Relaxed surfaces of TiMnSi (Pnma)

Miller indices refer to the conventional cell with roughly a = 6.2 Å, b = 3.6 Å, c = 7.2 Å. A slab's termination, or an adsorbate's site, needn't be the most stable one. Unless it was free, the lattice is the bulk crystal's, which may come from another functional.

A (210) slab (20 Mn, 20 Si and 20 Ti atoms), relaxed in r2SCAN:
60
Lattice="7.4389 0 0 0 9.629 0 0 0 25.4657" pbc="T T F"
Si 6.483 2.435 7.255
Si 4.675 7.25 7.255
Ti 5.075 4.687 7.705
Ti 6.083 9.501 7.705
Mn 4.188 1.924 7.861
Mn 6.97 6.738 7.861
Mn 0.401 4.257 8.014
Mn 3.318 9.071 8.014
Ti 1.243 1.555 8.519
Si 2.702 3.748 8.463
Ti 2.476 6.369 8.519
Si 1.018 8.562 8.463
Si 4.685 0.369 9.774
Si 6.474 5.184 9.774
Ti 6.153 2.6 9.942
Ti 5.005 7.415 9.942
Mn 4.146 4.679 10.227
Mn 7.013 9.493 10.227
Mn 3.255 2.19 10.39
Mn 0.465 7.004 10.39
Ti 1.332 4.265 10.81
Ti 2.387 9.08 10.81
Si 0.972 1.679 11.026
Si 2.747 6.493 11.026
Si 4.686 3.158 12.082
Si 6.472 7.972 12.082
Ti 5.039 0.587 12.299
Ti 6.12 5.401 12.299
Mn 6.988 2.703 12.643
Mn 4.17 7.518 12.643
Mn 0.451 0.122 12.823
Mn 3.269 4.937 12.823
Ti 2.4 2.239 13.166
Ti 1.319 7.053 13.166
Si 0.967 4.483 13.384
Si 2.753 9.297 13.384
Si 6.467 1.147 14.44
Si 4.692 5.961 14.44
Ti 5.052 3.375 14.656
Ti 6.107 8.189 14.656
Mn 4.184 0.636 15.076
Mn 6.974 5.451 15.076
Mn 0.426 2.961 15.238
Mn 3.293 7.776 15.238
Ti 1.286 0.225 15.523
Ti 2.434 5.04 15.523
Si 2.754 2.457 15.691
Si 0.965 7.271 15.691
Ti 6.195 1.272 16.946
Ti 4.963 6.086 16.946
Si 6.422 3.893 17.003
Si 4.737 8.708 17.003
Mn 4.12 3.385 17.451
Mn 7.038 8.199 17.451
Mn 3.251 0.903 17.606
Mn 0.469 5.717 17.606
Ti 1.356 2.954 17.761
Ti 2.364 7.769 17.761
Si 0.956 0.391 18.21
Si 2.764 5.205 18.21

A (101) slab (12 Mn, 12 Si and 12 Ti atoms), relaxed in r2SCAN:
36
Lattice="3.6887 0 0 0 9.6762 0 0 0 27.7411" pbc="T T F"
Si 0.922 0.717 7.284
Ti 2.767 2.476 7.599
Ti 0.922 7.757 7.875
Mn 2.767 5.542 8.058
Si 0.922 4.023 8.561
Mn 2.767 9.625 8.655
Mn 0.922 1.788 9.537
Si 2.767 7.438 9.669
Mn 0.922 5.95 10.073
Ti 2.767 3.742 10.507
Ti 0.922 8.839 10.833
Si 2.767 1.059 10.859
Si 0.922 4.638 12.102
Ti 2.767 6.553 12.204
Ti 0.922 1.965 12.47
Mn 2.767 9.435 12.899
Si 0.922 7.973 13.368
Mn 2.767 3.927 13.457
Mn 0.922 5.749 14.284
Si 2.767 1.703 14.373
Mn 0.922 0.241 14.842
Ti 2.767 7.711 15.271
Ti 0.922 3.124 15.537
Si 2.767 5.038 15.639
Ti 2.767 0.838 16.908
Si 0.922 8.618 16.882
Ti 0.922 5.935 17.233
Mn 2.767 3.727 17.668
Si 0.922 2.238 18.073
Mn 2.767 7.889 18.204
Mn 0.922 0.051 19.086
Si 2.767 5.653 19.18
Mn 0.922 4.134 19.683
Ti 2.767 1.92 19.866
Ti 0.922 7.2 20.142
Si 2.767 8.959 20.457

A (112) slab (20 Mn, 20 Si and 20 Ti atoms), relaxed in r2SCAN:
60
Lattice="7.2041 0 0 3.7774 9.7721 0 0 0 25.6877" pbc="T T F"
Si 6.39 7.093 7.312
Mn 7.912 9 7.344
Si 1.979 4.877 7.421
Mn 1.455 2.56 7.901
Ti 3.996 6.44 7.863
Mn 4.028 3.66 7.997
Ti 6.077 1.448 8.125
Ti 6.747 4.662 8.327
Si 3.529 1.311 8.423
Si 10.06 8.669 8.529
Ti 5.323 9.324 8.457
Mn 8.505 6.817 8.618
Mn 6.121 7.097 9.755
Si 7.349 2.774 9.949
Si 4.703 5.135 9.878
Ti 2.178 4.471 10.127
Ti 8.007 9.219 10.263
Mn 6.879 0.454 10.356
Mn 2.204 1.582 10.427
Ti 4.824 2.583 10.58
Ti 3.443 7.367 10.76
Si 8.161 6.679 11.009
Si 5.509 9.068 11.013
Mn 6.737 4.763 11.134
Si 2.795 3.086 12.217
Mn 4.237 4.999 12.203
Si 5.466 0.719 12.284
Ti 7.508 2.376 12.545
Ti 6.115 7.156 12.657
Mn 8.791 8.197 12.782
Mn 4.079 9.292 12.905
Ti 2.977 0.561 13.031
Ti 8.789 5.341 13.143
Si 3.626 6.999 13.404
Mn 4.855 2.719 13.485
Si 6.297 4.632 13.471
Mn 2.356 2.954 14.554
Si 0.932 1.038 14.679
Si 7.361 8.422 14.675
Ti 5.65 0.351 14.928
Ti 4.268 5.135 15.108
Mn 6.889 6.135 15.261
Mn 9.418 7.264 15.332
Ti 4.864 8.271 15.425
Ti 6.915 3.247 15.561
Si 8.947 4.943 15.739
Si 4.39 2.583 15.81
Mn 2.971 0.62 15.933
Mn 0.588 0.901 17.07
Ti 7.547 8.166 17.231
Si 10.015 8.82 17.159
Si 5.564 6.407 17.265
Ti 2.346 3.055 17.361
Ti 3.016 6.269 17.563
Mn 5.065 4.058 17.69
Ti 5.097 1.277 17.824
Mn 7.638 5.157 17.787
Si 7.113 2.841 18.267
Mn 4.958 8.49 18.344
Si 2.703 0.624 18.376

A (013) slab (24 Mn, 24 Si and 24 Ti atoms), relaxed in r2SCAN:
72
Lattice="6.1881 0 0 0 13.334 0 0 0 25.8798" pbc="T T F"
Si 1.615 3.117 7.379
Si 1.48 9.783 7.379
Ti 0.136 0.982 7.589
Ti 2.957 7.648 7.589
Mn 0.941 5.477 7.687
Mn 2.153 12.143 7.686
Mn 5.3 3.492 7.825
Mn 3.982 10.158 7.825
Si 4.723 5.876 7.979
Si 4.559 12.542 7.979
Ti 3.297 1.44 8.37
Ti 5.986 8.107 8.371
Ti 2.916 4.514 9.363
Ti 0.178 11.18 9.362
Si 1.463 0.2 9.611
Si 1.631 6.867 9.612
Mn 0.932 2.578 9.705
Mn 2.162 9.246 9.705
Mn 5.268 0.485 9.994
Mn 4.015 7.151 9.994
Si 4.72 2.818 10.121
Si 4.562 9.485 10.121
Ti 5.987 5.144 10.325
Ti 3.296 11.811 10.325
Ti 2.914 1.509 11.481
Ti 0.18 8.176 11.481
Si 1.632 3.837 11.631
Si 1.462 10.504 11.631
Mn 2.204 6.144 11.776
Mn 0.89 12.811 11.776
Mn 4.016 4.124 12.036
Mn 5.266 10.791 12.036
Si 4.58 6.444 12.206
Si 4.702 13.111 12.206
Ti 6.002 2.098 12.349
Ti 3.28 8.765 12.348
Ti 0.186 5.113 13.531
Ti 2.908 11.78 13.531
Si 1.608 0.767 13.674
Si 1.486 7.435 13.674
Mn 2.172 3.088 13.844
Mn 0.922 9.755 13.843
Mn 3.984 1.067 14.104
Mn 5.298 7.734 14.104
Si 4.556 3.374 14.249
Si 4.726 10.041 14.249
Ti 3.274 5.702 14.398
Ti 6.008 12.369 14.399
Ti 0.202 2.067 15.555
Ti 2.892 8.734 15.554
Si 1.468 4.393 15.759
Si 1.626 11.06 15.759
Mn 2.174 0.06 15.886
Mn 0.921 6.727 15.886
Mn 5.256 4.633 16.175
Mn 4.026 11.3 16.175
Si 4.557 0.345 16.269
Si 4.725 7.011 16.268
Ti 3.272 2.698 16.517
Ti 6.01 9.365 16.517
Ti 2.891 5.772 17.509
Ti 0.203 12.438 17.509
Si 1.465 1.336 17.901
Si 1.629 8.003 17.901
Mn 0.888 3.72 18.055
Mn 2.206 10.387 18.055
Mn 5.247 1.735 18.193
Mn 4.035 8.402 18.192
Ti 6.051 6.23 18.291
Ti 3.23 12.897 18.291
Si 4.574 4.095 18.501
Si 4.709 10.761 18.501
